Relaxed point defects in CdZn4Te4Se (Imm2)

Each is one defect in a periodic cell, named by the atoms that it adds and removes. Nearby atoms may have rearranged, and its site needn't be the most stable one. Unless it was free, the lattice is the bulk crystal's, which may come from another functional.

F in place of one Te atom (Cd5FSe5Te19Zn20, charge +1), relaxed in r2SCAN+rVV10:
50
Lattice="-8.6075 0 6.0972 2.1519 10.7086 3.0486 -4.3038 0 -12.1944" pbc="T T T"
Te -4.281 2.169 -10.451
Zn -6.453 2.025 -8.999
Te -2.241 8.354 -7.579
Te -6.388 4.163 -7.416
Cd -8.585 0.004 -6.111
Cd -4.307 0.056 -6.098
Zn -8.571 4.316 -5.925
Zn -4.242 4.366 -5.871
Zn -4.252 8.596 -5.912
Se -4.286 10.682 -4.624
Te -8.615 2.198 -4.373
Te -8.603 6.469 -4.424
Te -4.262 2.24 -4.323
Te -4.298 6.478 -4.34
Zn -10.827 6.161 -3.052
Cd -10.72 10.673 -3.043
Zn -6.461 2.113 -2.889
Zn -6.477 6.36 -2.852
Zn -10.755 1.992 -2.84
Zn -2.118 2.231 -2.774
Zn -2.142 6.356 -2.832
Se -6.5 0.048 -1.558
Se -2.161 0.108 -1.5
Te -10.754 4.171 -1.349
Te -6.432 4.235 -1.321
Te -6.484 8.501 -1.335
Te -2.208 8.52 -1.308
Te -2.029 4.34 -1.162
Zn -0.026 9.156 -0.146
Cd -8.655 0.003 -0.013
Cd -4.371 0.055 -0.017
Zn -8.697 8.57 0.078
Zn -8.597 4.334 0.176
Zn -4.281 4.339 0.188
Zn -4.366 8.706 0.2
Zn 0.182 4.397 0.394
Se -8.642 10.612 1.465
Te -8.632 2.211 1.73
Te -4.318 2.224 1.747
F 0.625 5.82 1.721
Te -8.651 6.476 1.694
Te -4.369 6.504 1.697
Zn -6.487 2.102 3.232
Zn -6.538 6.355 3.228
Zn -2.626 6.339 3.565
Se -6.44 0.029 4.537
Te -6.439 4.251 4.786
Te -6.453 8.487 4.796
Te -2.127 8.545 4.767
Zn -4.286 8.671 6.305

F in place of one Te atom (Cd5FSe5Te19Zn20, charge -1), relaxed in r2SCAN+rVV10:
50
Lattice="-8.6075 0 6.0972 2.1519 10.7086 3.0486 -4.3038 0 -12.1944" pbc="T T T"
F -4.298 2.138 -9.242
Zn -6.264 2.075 -8.839
Te -2.177 8.853 -7.632
Te -6.48 4.266 -7.407
Cd -8.691 0.036 -6.159
Zn -4.246 8.672 -6.037
Zn -8.684 4.354 -5.931
Zn -4.316 4.381 -5.909
Se -4.316 10.675 -4.594
Te -8.803 2.221 -4.361
Te -4.345 2.202 -4.41
Te -8.625 6.509 -4.402
Te -4.293 6.538 -4.42
Cd -2.157 10.669 -3.052
Zn -2.176 1.974 -2.893
Zn -6.557 2.092 -2.927
Zn -6.463 6.399 -2.893
Zn -2.141 6.359 -2.905
Zn -10.831 6.555 -2.903
Zn -10.952 2.149 -2.72
Se -6.453 0.02 -1.596
Te -6.45 4.239 -1.359
Te -2.131 4.199 -1.427
Te -6.473 8.535 -1.352
Te -10.771 4.38 -1.329
Te -2.126 8.466 -1.312
Cd -4.219 0.012 -0.115
Cd -8.603 0.007 -0.02
Zn 0.012 3.594 0.138
Zn -4.243 4.321 0.125
Zn -8.71 8.679 0.062
Cd -0.018 0.971 0.167
Zn -8.603 4.349 0.176
Zn 0.032 8.466 0.23
Zn -4.311 8.644 0.15
Se 0.115 10.612 1.473
Se -8.621 10.707 1.483
Te 0.008 6.143 1.605
Te -8.613 6.535 1.645
Te -8.561 2.21 1.709
Te -4.069 2.185 1.682
Te -4.285 6.467 1.663
Zn -6.285 2.049 3.148
Zn -6.445 6.388 3.175
Zn -2.1 6.351 3.163
Se -6.525 0.037 4.513
Te -6.457 4.222 4.661
Te -6.443 8.487 4.749
Te -2.141 8.509 4.695
Zn -4.277 8.68 6.259

F in place of one Te atom (Cd5FSe5Te19Zn20, atomic moments summing to 0.5 μB), relaxed in r2SCAN+rVV10:
50
Lattice="-8.6075 0 6.0972 2.1519 10.7086 3.0486 -4.3038 0 -12.1944" pbc="T T T"
F -4.282 2.102 -9.541
Zn -6.202 2.038 -8.915
Te -2.156 8.703 -7.534
Te -6.436 4.196 -7.417
Cd -8.617 0.002 -6.139
Zn -4.264 8.612 -5.973
Zn -8.608 4.306 -5.896
Zn -4.305 4.345 -5.875
Se -4.276 10.665 -4.613
Te -4.345 2.174 -4.374
Te -8.599 6.46 -4.383
Te -4.299 6.486 -4.376
Te -8.773 2.176 -4.348
Cd -2.158 10.646 -3.022
Zn -6.544 2.049 -2.883
Zn -2.162 1.963 -2.9
Zn -2.153 6.335 -2.867
Zn -10.978 2.087 -2.793
Zn -6.453 6.346 -2.847
Zn -10.749 6.456 -2.847
Te -2.173 4.149 -1.369
Te -6.458 4.194 -1.323
Te -10.787 4.28 -1.328
Te -2.146 8.442 -1.291
Te -6.462 8.497 -1.332
Zn 0.012 4.313 0.009
Cd -0.005 0.586 0.139
Zn -8.658 8.624 0.133
Zn -8.62 4.311 0.188
Zn -4.3 4.293 0.203
Zn -4.32 8.605 0.183
Zn 0.016 8.555 0.213
Se 0.048 10.643 1.507
Se -8.647 10.684 1.484
Se -4.321 10.685 1.485
Te -8.57 2.177 1.726
Te -4.101 2.158 1.733
Te 0.002 6.32 1.713
Te -4.306 6.441 1.712
Te -8.625 6.471 1.69
Cd -6.483 10.692 3.029
Cd -2.133 10.695 2.998
Zn -6.336 1.989 3.166
Zn -2.166 6.33 3.243
Zn -6.47 6.354 3.216
Te -6.414 4.165 4.713
Te -6.456 8.472 4.769
Te -2.154 8.486 4.754
Zn -4.302 8.635 6.291
Se -4.336 10.704 7.603

F in place of one Te atom (Cd5FSe5Te19Zn20, charge +1), relaxed in HSE06:
50
Lattice="-8.6075 0 6.0972 2.1519 10.7086 3.0486 -4.3038 0 -12.1944" pbc="T T T"
F -4.304 2.07 -9.612
Zn -6.179 2.056 -8.892
Te -6.432 4.207 -7.403
Te -2.151 8.507 -7.396
Cd -8.573 0.024 -6.064
Zn -8.594 4.309 -5.87
Zn -4.309 4.359 -5.859
Zn -4.333 8.639 -5.904
Se -4.276 10.693 -4.574
Te -4.358 2.195 -4.356
Te -8.583 6.47 -4.376
Te -4.31 6.497 -4.363
Te -8.802 2.199 -4.324
Cd -2.159 10.667 -2.989
Zn -6.565 2.066 -2.877
Zn -2.137 2.054 -2.94
Zn -2.157 6.36 -2.872
Zn -11.031 2.062 -2.802
Zn -10.72 6.346 -2.849
Zn -6.447 6.354 -2.829
Se -2.186 0.003 -1.573
Se -6.471 0 -1.545
Te -2.177 4.184 -1.356
Te -10.796 4.228 -1.314
Te -6.449 4.2 -1.323
Te -6.448 8.503 -1.319
Te -2.158 8.453 -1.294
Zn 0.013 4.713 -0.13
Cd -4.339 0.026 0.016
Zn -8.604 4.324 0.173
Zn -4.31 4.315 0.22
Zn -8.582 8.628 0.195
Zn -4.312 8.632 0.201
Zn -0.008 8.613 0.172
Se -8.661 10.689 1.512
Te -8.559 2.187 1.708
Te -8.614 6.458 1.712
Te -4.307 6.465 1.717
Te -4.098 2.201 1.764
Te 0.002 6.457 1.758
Cd -6.484 10.697 3.023
Zn -6.362 2.056 3.15
Zn -6.455 6.365 3.224
Zn -2.19 6.329 3.251
Se -6.391 0.001 4.512
Te -6.404 4.189 4.735
Te -2.142 8.488 4.747
Te -6.461 8.491 4.771
Zn -4.282 8.608 6.25
Cd -6.437 10.331 8.857

F in place of one Te atom (Cd5FSe5Te19Zn20, atomic moments summing to 0.4 μB), relaxed in HSE06:
50
Lattice="-8.6075 0 6.0972 2.1519 10.7086 3.0486 -4.3038 0 -12.1944" pbc="T T T"
F -4.286 2.092 -9.544
Zn -6.204 2.034 -8.905
Te -2.157 8.719 -7.546
Te -6.439 4.197 -7.411
Cd -8.621 0.004 -6.13
Zn -4.258 8.622 -5.976
Zn -8.613 4.298 -5.891
Zn -4.301 4.343 -5.876
Se -4.28 10.663 -4.588
Te -4.35 2.173 -4.376
Te -8.595 6.457 -4.387
Te -4.297 6.493 -4.38
Te -8.78 2.177 -4.344
Cd -2.16 10.641 -3.011
Zn -6.55 2.043 -2.889
Zn -2.164 1.953 -2.904
Zn -2.15 6.337 -2.865
Zn -10.748 6.466 -2.853
Zn -10.983 2.085 -2.788
Zn -6.45 6.355 -2.849
Te -2.173 4.142 -1.379
Te -6.454 4.19 -1.336
Te -10.781 4.286 -1.335
Te -2.142 8.441 -1.291
Te -6.466 8.502 -1.334
Zn 0.013 4.296 0.011
Cd -0.006 0.594 0.125
Zn -8.666 8.632 0.127
Zn -8.614 4.311 0.181
Zn -4.298 4.287 0.198
Zn -4.32 8.613 0.179
Zn 0.02 8.55 0.214
Se 0.045 10.639 1.515
Se -8.648 10.684 1.501
Se -4.32 10.687 1.502
Te -8.569 2.177 1.725
Te -4.098 2.159 1.731
Te 0.001 6.318 1.709
Te -4.306 6.444 1.704
Te -8.621 6.472 1.689
Cd -6.483 10.691 3.036
Cd -2.131 10.69 3.004
Zn -6.334 1.989 3.163
Zn -2.165 6.334 3.242
Zn -6.468 6.355 3.215
Se -6.483 -0.001 4.563
Te -6.414 4.161 4.706
Te -6.456 8.471 4.767
Te -2.155 8.482 4.758
Zn -4.304 8.637 6.29

F in place of one Te atom (Cd5FSe5Te19Zn20, charge -1), relaxed in HSE06:
50
Lattice="-8.6075 0 6.0972 2.1519 10.7086 3.0486 -4.3038 0 -12.1944" pbc="T T T"
F -4.298 2.122 -9.247
Zn -6.263 2.074 -8.836
Te -2.169 8.858 -7.626
Te -6.469 4.266 -7.397
Cd -8.687 0.038 -6.154
Zn -4.25 8.677 -6.039
Zn -8.689 4.355 -5.94
Zn -4.307 4.384 -5.899
Se -4.313 10.672 -4.576
Te -8.802 2.23 -4.365
Te -4.353 2.2 -4.414
Te -8.618 6.505 -4.403
Te -4.298 6.553 -4.421
Cd -2.159 10.664 -3.039
Zn -2.179 1.975 -2.901
Zn -6.559 2.087 -2.928
Zn -6.457 6.396 -2.891
Zn -2.146 6.359 -2.906
Zn -10.83 6.563 -2.909
Zn -10.954 2.144 -2.719
Se -6.457 0.017 -1.579
Te -6.452 4.23 -1.362
Te -2.123 4.194 -1.432
Te -6.467 8.536 -1.357
Te -10.768 4.384 -1.336
Te -2.126 8.46 -1.322
Cd -4.222 0.007 -0.11
Cd -8.607 0.012 -0.013
Zn 0.009 3.592 0.138
Zn -4.241 4.319 0.116
Zn -4.305 8.645 0.148
Zn -8.703 8.679 0.065
Cd -0.019 0.952 0.161
Zn -8.603 4.351 0.175
Zn 0.03 8.473 0.226
Se 0.102 10.618 1.474
Se -8.625 10.704 1.5
Te 0.01 6.155 1.592
Te -8.558 2.217 1.712
Te -4.069 2.19 1.678
Te -8.615 6.534 1.65
Te -4.284 6.468 1.656
Zn -6.285 2.055 3.15
Zn -6.447 6.384 3.171
Zn -2.096 6.353 3.161
Se -6.513 0.039 4.517
Te -6.47 4.222 4.662
Te -6.447 8.486 4.741
Te -2.15 8.504 4.697
Zn -4.284 8.68 6.257

Rh in place of one Cd atom (Cd4RhSe5Te20Zn20, charge +1, atomic moments summing to 1.6 μB), loosely relaxed in r2SCAN+rVV10:
50
Lattice="-8.6075 0 6.0972 2.1519 10.7086 3.0486 -4.3038 0 -12.1944" pbc="T T T"
Te -4.292 2.002 -10.53
Zn -6.467 2.016 -8.97
Te -2.18 8.685 -7.489
Te -6.422 4.184 -7.435
Cd -8.67 0.016 -6.095
Zn -8.594 4.333 -5.919
Zn -4.285 4.323 -5.881
Zn -4.337 8.661 -5.909
Se -4.334 10.697 -4.567
Te -8.594 2.214 -4.367
Te -8.586 6.496 -4.389
Te -4.274 6.487 -4.391
Te -4.259 2.178 -4.337
Rh -10.732 10.692 -3.049
Cd -2.156 10.701 -3.038
Zn -10.74 2.102 -2.869
Zn -6.438 2.072 -2.863
Zn -10.764 6.443 -2.915
Zn -6.439 6.383 -2.856
Zn -2.107 2.037 -2.828
Zn -2.143 6.375 -2.839
Se -6.426 0.003 -1.551
Se -10.756 0.041 -1.536
Te -10.775 4.3 -1.354
Te -6.446 4.235 -1.335
Te -2.158 4.207 -1.314
Te -6.46 8.514 -1.32
Te -2.145 8.503 -1.292
Cd -8.584 0.006 -0.009
Zn -4.317 4.346 0.207
Zn 0.004 4.258 0.164
Zn -8.611 4.372 0.157
Zn -4.312 8.644 0.192
Zn 0.012 8.59 0.202
Zn -8.613 8.713 0.169
Se 0.159 10.648 1.602
Te -8.614 2.224 1.704
Te -4.312 2.184 1.734
Te -0.031 6.402 1.73
Te -8.645 6.515 1.677
Te -4.319 6.481 1.729
Cd -2.114 10.696 3.034
Zn -6.482 2.101 3.218
Zn -6.489 6.386 3.213
Zn -2.186 6.342 3.263
Se -6.595 0.032 4.605
Te -6.452 4.24 4.762
Te -6.474 8.504 4.767
Te -2.179 8.503 4.791
Zn -4.351 8.66 6.289

Rh in place of one Cd atom (Cd4RhSe5Te20Zn20, charge -1, atomic moments summing to 1.7 μB), loosely relaxed in r2SCAN+rVV10:
50
Lattice="-8.6075 0 6.0972 2.1519 10.7086 3.0486 -4.3038 0 -12.1944" pbc="T T T"
Te -4.221 2.068 -10.527
Zn -6.371 2.05 -9.027
Se -6.462 0.001 -7.661
Se -10.908 0.008 -7.489
Te -2.132 8.703 -7.55
Te -6.442 4.209 -7.448
Cd -8.65 0.012 -6.141
Zn -4.232 8.665 -5.982
Zn -8.594 4.336 -5.909
Zn -4.299 4.35 -5.911
Te -8.593 2.201 -4.364
Te -4.286 2.201 -4.377
Te -8.601 6.484 -4.374
Te -4.287 6.498 -4.403
Cd -2.155 10.706 -3.07
Zn -10.761 2.112 -2.854
Zn -6.441 2.067 -2.869
Zn -2.158 6.324 -2.86
Zn -6.439 6.388 -2.862
Zn -2.142 2.01 -2.85
Zn -10.757 6.464 -2.817
Se -10.742 0.015 -1.547
Te -6.433 4.232 -1.327
Te -2.137 4.188 -1.31
Te -10.744 4.279 -1.319
Te -6.466 8.516 -1.318
Te -2.184 8.479 -1.349
Rh -0.155 0.081 -0.074
Zn -8.674 8.669 0.139
Zn -4.291 4.315 0.217
Zn 0.017 4.267 0.25
Zn -8.593 4.353 0.203
Zn -4.32 8.633 0.18
Zn -0.042 8.591 0.16
Se -0.012 10.638 1.464
Se -4.305 10.703 1.495
Te -8.587 2.209 1.74
Te -8.611 6.505 1.716
Te -4.305 6.475 1.729
Te -0.003 6.453 1.739
Te -4.303 2.169 1.755
Cd -2.126 10.691 3.029
Cd -6.454 10.707 3.061
Zn -6.451 2.004 3.303
Zn -6.461 6.373 3.252
Zn -2.156 6.389 3.266
Te -6.45 4.222 4.775
Te -6.453 8.501 4.796
Te -2.174 8.52 4.82
Zn -4.329 8.713 6.362

Rh in place of one Cd atom (Cd4RhSe5Te20Zn20, charge -3), relaxed in r2SCAN+rVV10:
50
Lattice="-8.6075 0 6.0972 2.1519 10.7086 3.0486 -4.3038 0 -12.1944" pbc="T T T"
Te -4.321 2.032 -10.589
Zn -6.363 2.114 -9.012
Se -6.465 0.019 -7.678
Te -2.15 8.72 -7.561
Te -6.483 4.262 -7.4
Zn -4.188 8.651 -5.977
Zn -8.636 4.368 -5.857
Zn -4.325 4.368 -5.882
Te -8.67 2.175 -4.38
Te -4.339 2.203 -4.367
Te -8.644 6.521 -4.35
Te -4.31 6.499 -4.346
Cd -6.551 10.703 -3.174
Cd -2.177 10.705 -3.083
Zn -6.521 2.048 -2.888
Zn -10.891 2.092 -2.895
Zn -2.194 1.978 -2.799
Zn -2.164 6.333 -2.807
Zn -6.485 6.38 -2.84
Zn -10.773 6.467 -2.714
Se -1.963 0.016 -1.427
Te -10.769 4.225 -1.285
Te -6.475 4.21 -1.318
Te -2.136 4.196 -1.289
Te -6.513 8.526 -1.316
Te -2.16 8.507 -1.305
Cd -4.205 0.014 -0.104
Rh -0.006 0.038 0
Zn -8.625 4.309 0.245
Zn -4.301 4.31 0.208
Zn -8.744 8.604 0.153
Zn -4.352 8.639 0.165
Zn 0.001 4.282 0.338
Zn -0.01 8.743 0.272
Se -8.616 10.699 1.484
Se -4.338 10.7 1.505
Te -4.292 2.175 1.736
Te -4.322 6.475 1.733
Te -8.615 2.181 1.786
Te -8.606 6.464 1.768
Te 0.031 6.515 1.753
Cd -6.494 10.7 3.071
Zn -6.423 1.951 3.303
Zn -6.461 6.335 3.314
Zn -2.134 6.405 3.25
Te -6.473 4.176 4.809
Te -6.453 8.493 4.818
Te -2.115 8.541 4.772
Zn -4.257 8.743 6.313
Se -4.501 10.685 7.714

Rh in place of one Cd atom (Cd4RhSe5Te20Zn20, charge -2, atomic moments summing to 0.8 μB), loosely relaxed in r2SCAN+rVV10:
50
Lattice="-8.6075 0 6.0972 2.1519 10.7086 3.0486 -4.3038 0 -12.1944" pbc="T T T"
Te -4.309 2.005 -10.537
Zn -6.382 2.083 -8.985
Se -6.47 0.007 -7.642
Te -2.175 8.742 -7.526
Te -6.466 4.238 -7.398
Cd -8.682 0.014 -6.16
Zn -8.625 4.361 -5.866
Zn -4.313 4.363 -5.872
Zn -4.228 8.654 -5.947
Te -8.649 2.199 -4.354
Te -8.632 6.52 -4.357
Te -4.317 2.199 -4.348
Te -4.307 6.497 -4.343
Cd -2.169 10.706 -3.06
Zn -10.859 2.114 -2.873
Zn -6.497 2.06 -2.865
Zn -2.168 1.965 -2.813
Zn -2.16 6.323 -2.81
Zn -6.481 6.384 -2.835
Zn -10.784 6.512 -2.775
Se -10.762 0.019 -1.542
Te -6.472 4.223 -1.307
Te -2.138 4.175 -1.297
Te -10.778 4.286 -1.309
Te -6.505 8.526 -1.307
Te -2.171 8.493 -1.31
Zn -8.639 4.333 0.227
Zn -4.299 4.316 0.209
Zn -4.345 8.635 0.176
Zn -8.722 8.654 0.156
Zn -0.025 8.672 0.236
Zn 0.009 4.228 0.297
Se -4.333 10.699 1.506
Se 0.102 10.666 1.586
Te -4.284 2.178 1.735
Te -8.626 6.492 1.742
Te -4.32 6.473 1.737
Te 0.001 6.453 1.736
Te -8.611 2.198 1.765
Cd -2.095 10.704 2.985
Cd -6.48 10.7 3.075
Zn -6.421 1.988 3.268
Zn -6.476 6.356 3.282
Zn -2.147 6.388 3.263
Se -6.573 0.001 4.631
Te -6.464 4.195 4.789
Te -6.46 8.492 4.814
Te -2.134 8.524 4.785
Rh -8.614 0.046 6.042
Zn -4.278 8.728 6.312

Rh in place of one Cd atom (Cd4RhSe5Te20Zn20, atomic moments summing to 2.4 μB), loosely relaxed in r2SCAN+rVV10:
50
Lattice="-8.6075 0 6.0972 2.1519 10.7086 3.0486 -4.3038 0 -12.1944" pbc="T T T"
Te -4.313 2.102 -10.557
Zn -6.441 2.047 -8.985
Te -2.149 8.595 -7.503
Te -6.433 4.204 -7.431
Cd -8.65 0.002 -6.111
Cd -4.312 -0.001 -6.104
Zn -8.6 4.328 -5.916
Zn -4.287 4.33 -5.885
Zn -4.285 8.656 -5.943
Se -4.323 10.702 -4.597
Te -8.604 2.199 -4.369
Te -8.596 6.475 -4.384
Te -4.279 6.496 -4.393
Te -4.279 2.184 -4.346
Zn -10.79 2.083 -2.903
Zn -6.449 2.063 -2.861
Zn -10.759 6.391 -2.866
Zn -6.44 6.377 -2.867
Zn -2.127 2.054 -2.829
Zn -2.147 6.385 -2.845
Se -10.765 0.018 -1.562
Te -10.768 4.238 -1.344
Te -6.452 4.231 -1.336
Te -2.164 4.233 -1.32
Te -6.452 8.504 -1.321
Te -2.137 8.518 -1.296
Cd -8.609 0.002 -0.011
Cd -4.271 0.003 -0.008
Zn -8.61 4.344 0.178
Zn -4.315 4.341 0.204
Zn -0.011 4.321 0.198
Zn -4.306 8.636 0.187
Zn -8.628 8.665 0.159
Zn 0.015 8.651 0.222
Se -4.287 10.704 1.502
Se 0.117 10.705 1.586
Te -8.609 2.207 1.721
Te -4.32 2.193 1.746
Te -8.627 6.495 1.693
Te -4.31 6.479 1.73
Te -0.012 6.465 1.733
Zn -6.479 6.379 3.228
Zn -6.479 2.06 3.259
Zn -2.164 6.367 3.26
Te -6.462 4.236 4.769
Te -6.462 8.504 4.779
Te -2.164 8.514 4.792
Zn -4.323 8.655 6.305
Se -4.415 10.707 7.659
Rh -6.443 10.7 9.134

Rh in place of one Cd atom (Cd4RhSe5Te20Zn20, charge +2, atomic moments summing to 0.8 μB), relaxed in r2SCAN+rVV10:
50
Lattice="-8.6075 0 6.0972 2.1519 10.7086 3.0486 -4.3038 0 -12.1944" pbc="T T T"
Te -4.285 1.998 -10.612
Zn -6.483 2.008 -9.007
Te -2.158 8.676 -7.561
Se -10.91 0.033 -7.497
Te -6.406 4.172 -7.463
Cd -8.596 0.012 -6.084
Zn -8.584 4.324 -5.952
Zn -4.355 8.662 -5.951
Zn -4.276 4.319 -5.897
Se -4.301 10.691 -4.612
Te -8.585 2.222 -4.39
Te -8.578 6.47 -4.397
Te -4.257 6.49 -4.424
Te -4.259 2.181 -4.345
Cd -2.141 10.702 -3.046
Zn -10.73 2.083 -2.908
Zn -6.434 2.085 -2.872
Zn -10.764 6.387 -2.941
Zn -6.419 6.378 -2.878
Zn -2.127 2.059 -2.821
Zn -2.146 6.393 -2.847
Se -10.767 0.03 -1.576
Se -6.453 0.01 -1.574
Te -10.773 4.266 -1.372
Te -6.444 4.238 -1.342
Te -2.188 4.223 -1.314
Te -6.446 8.499 -1.338
Te -2.146 8.512 -1.29
Cd -8.605 0.013 -0.028
Zn -0.02 4.303 0.13
Zn -8.608 4.361 0.149
Zn -8.6 8.702 0.139
Zn -4.341 4.354 0.222
Zn -4.312 8.641 0.188
Zn 0.002 8.587 0.211
Se 0.126 10.661 1.644
Te -8.631 2.213 1.716
Te -0.046 6.41 1.736
Te -8.654 6.509 1.663
Te -4.328 6.49 1.734
Te -4.352 2.184 1.756
Cd -2.197 10.703 3.056
Zn -6.501 6.419 3.205
Zn -6.528 2.118 3.258
Zn -2.206 6.337 3.265
Te -6.462 4.271 4.761
Te -6.482 8.531 4.782
Te -2.215 8.506 4.8
Zn -4.381 8.644 6.33
Rh -6.458 10.688 9.107

Rh in place of one Cd atom (Cd4RhSe5Te20Zn20, charge +2, atomic moments summing to 0.8 μB), loosely relaxed in HSE06:
50
Lattice="-8.6075 0 6.0972 2.1519 10.7086 3.0486 -4.3038 0 -12.1944" pbc="T T T"
Te -4.284 1.96 -10.625
Zn -6.494 2.007 -9.007
Te -2.155 8.715 -7.581
Se -10.91 0.027 -7.464
Te -6.399 4.17 -7.462
Cd -8.581 0.014 -6.068
Zn -8.588 4.333 -5.963
Zn -4.27 4.318 -5.898
Zn -4.358 8.663 -5.947
Se -4.294 10.692 -4.601
Te -8.578 2.241 -4.389
Te -8.57 6.465 -4.396
Te -4.262 6.491 -4.43
Te -4.26 2.182 -4.344
Zn -10.757 6.388 -2.95
Cd -2.142 10.701 -3.033
Zn -10.72 2.075 -2.905
Zn -6.433 2.08 -2.868
Zn -6.418 6.372 -2.879
Zn -2.121 2.066 -2.82
Zn -2.148 6.39 -2.848
Se -10.774 0.026 -1.565
Se -6.456 0.003 -1.559
Te -6.452 4.234 -1.351
Te -10.766 4.269 -1.384
Te -2.19 4.223 -1.316
Te -6.445 8.496 -1.344
Te -2.141 8.51 -1.291
Cd -8.608 0.02 -0.021
Zn -0.019 4.297 0.119
Zn -8.605 4.363 0.149
Zn -8.592 8.702 0.137
Zn -4.347 4.357 0.215
Zn -4.309 8.64 0.184
Zn 0.005 8.589 0.213
Te -8.626 2.219 1.72
Te -0.046 6.404 1.733
Te -8.657 6.51 1.661
Te -4.325 6.493 1.726
Se 0.12 10.666 1.666
Te -4.359 2.189 1.75
Cd -2.208 10.701 3.068
Zn -6.499 6.424 3.198
Zn -6.529 2.112 3.262
Zn -2.208 6.337 3.263
Te -6.468 4.272 4.746
Te -6.486 8.534 4.778
Te -2.221 8.503 4.806
Zn -4.39 8.638 6.335
Rh -6.464 10.692 9.094

Rh in place of one Cd atom (Cd4RhSe5Te20Zn20, charge +1, atomic moments summing to 1.6 μB), loosely relaxed in HSE06:
50
Lattice="-8.6075 0 6.0972 2.1519 10.7086 3.0486 -4.3038 0 -12.1944" pbc="T T T"
Te -4.294 1.959 -10.524
Zn -6.477 2.02 -8.968
Te -2.183 8.736 -7.49
Te -6.419 4.185 -7.433
Cd -8.663 0.021 -6.089
Zn -8.598 4.347 -5.928
Zn -4.281 4.329 -5.886
Zn -4.349 8.658 -5.908
Se -4.329 10.696 -4.562
Te -8.594 2.236 -4.367
Te -8.586 6.491 -4.385
Te -4.279 6.489 -4.39
Te -4.26 2.19 -4.334
Rh -10.738 10.701 -3.065
Cd -2.16 10.702 -3.026
Zn -10.736 2.096 -2.864
Zn -6.438 2.073 -2.86
Zn -6.439 6.38 -2.86
Zn -10.762 6.462 -2.916
Zn -2.1 2.036 -2.829
Zn -2.145 6.366 -2.839
Se -10.764 0.035 -1.53
Se -6.426 -0.001 -1.539
Te -10.769 4.31 -1.369
Te -6.448 4.235 -1.342
Te -2.159 4.202 -1.32
Te -6.459 8.515 -1.328
Te -2.144 8.495 -1.293
Cd -8.587 0.014 -0.004
Zn 0.001 4.234 0.159
Zn -4.316 4.345 0.203
Zn -8.608 4.372 0.155
Zn -4.311 8.642 0.191
Zn 0.017 8.588 0.199
Zn -8.606 8.707 0.168
Se 0.148 10.646 1.61
Te -8.607 2.231 1.71
Te -4.315 2.189 1.73
Te -0.03 6.391 1.719
Te -8.643 6.51 1.681
Te -4.311 6.481 1.723
Cd -2.118 10.696 3.045
Zn -6.479 2.093 3.223
Zn -6.483 6.384 3.209
Zn -2.183 6.341 3.262
Se -6.588 0.025 4.623
Te -6.46 4.238 4.753
Te -6.469 8.506 4.762
Te -2.187 8.5 4.788
Zn -4.352 8.652 6.295

Rh in place of one Cd atom (Cd4RhSe5Te20Zn20, atomic moments summing to 2.4 μB), relaxed in HSE06:
50
Lattice="-8.6075 0 6.0972 2.1519 10.7086 3.0486 -4.3038 0 -12.1944" pbc="T T T"
Te -4.311 2.082 -10.553
Zn -6.444 2.054 -8.992
Te -2.151 8.623 -7.508
Te -6.432 4.201 -7.432
Cd -8.642 0.004 -6.109
Cd -4.314 0.002 -6.096
Zn -8.6 4.338 -5.925
Zn -4.287 4.34 -5.896
Zn -4.287 8.651 -5.947
Se -4.316 10.704 -4.597
Te -8.607 2.214 -4.374
Te -8.6 6.469 -4.38
Te -4.287 6.496 -4.391
Te -4.283 2.201 -4.349
Zn -10.787 2.075 -2.9
Zn -6.455 2.068 -2.863
Zn -10.758 6.403 -2.859
Zn -6.444 6.37 -2.868
Zn -2.126 2.056 -2.83
Zn -2.148 6.375 -2.847
Se -10.771 0.007 -1.558
Te -10.764 4.24 -1.358
Te -6.455 4.229 -1.335
Te -2.155 4.23 -1.321
Te -6.455 8.503 -1.327
Te -2.13 8.509 -1.299
Cd -8.614 0.007 -0.006
Cd -4.272 0.002 0.002
Zn -4.312 4.344 0.202
Zn -0.009 4.308 0.203
Zn -8.613 4.351 0.175
Zn -4.303 8.638 0.184
Zn 0.022 8.645 0.224
Zn -8.632 8.657 0.152
Se -4.288 10.705 1.514
Se 0.108 10.705 1.589
Te -8.605 2.217 1.726
Te -4.325 2.202 1.744
Te -8.619 6.493 1.702
Te -4.305 6.484 1.728
Te -0.008 6.457 1.73
Zn -6.471 6.369 3.233
Zn -6.479 2.062 3.263
Zn -2.16 6.359 3.259
Te -6.469 4.232 4.771
Te -6.462 8.505 4.772
Te -2.173 8.505 4.792
Zn -4.33 8.646 6.308
Se -4.407 10.705 7.666
Rh -6.445 10.707 9.132

Rh in place of one Cd atom (Cd4RhSe5Te20Zn20, charge -1, atomic moments summing to 1.7 μB), relaxed in HSE06:
50
Lattice="-8.6075 0 6.0972 2.1519 10.7086 3.0486 -4.3038 0 -12.1944" pbc="T T T"
Te -4.223 2.057 -10.514
Zn -6.37 2.054 -9.024
Se -10.896 0.007 -7.5
Te -2.137 8.714 -7.545
Te -6.445 4.206 -7.445
Cd -8.652 0.014 -6.136
Zn -4.232 8.659 -5.981
Zn -8.596 4.345 -5.911
Zn -4.299 4.355 -5.922
Se -4.31 10.707 -4.603
Te -8.59 2.213 -4.363
Te -4.296 2.213 -4.383
Te -8.607 6.476 -4.366
Te -4.293 6.496 -4.404
Cd -2.16 10.707 -3.062
Zn -2.146 2.02 -2.856
Zn -10.758 2.108 -2.853
Zn -6.443 2.07 -2.867
Zn -2.16 6.308 -2.863
Zn -6.443 6.383 -2.866
Zn -10.758 6.478 -2.81
Se -10.75 0.01 -1.543
Te -2.182 8.465 -1.355
Te -6.443 4.233 -1.331
Te -2.125 4.184 -1.306
Te -10.737 4.281 -1.33
Te -6.466 8.515 -1.326
Rh -0.159 0.088 -0.072
Cd -8.612 -0.001 0.019
Zn -8.672 8.661 0.135
Zn -4.291 4.318 0.204
Zn -8.592 4.354 0.204
Zn -4.319 8.632 0.178
Zn -0.036 8.599 0.158
Zn 0.019 4.257 0.266
Se -0.031 10.649 1.459
Se -4.309 10.702 1.508
Te -8.581 2.21 1.748
Te -4.298 2.182 1.746
Te -8.608 6.501 1.719
Te -4.295 6.473 1.722
Te 0.002 6.46 1.729
Cd -2.127 10.692 3.036
Zn -6.454 6.367 3.249
Zn -6.444 2.01 3.301
Zn -2.148 6.381 3.264
Te -6.461 4.226 4.776
Te -6.446 8.495 4.796
Te -2.174 8.512 4.815
Zn -4.323 8.701 6.367
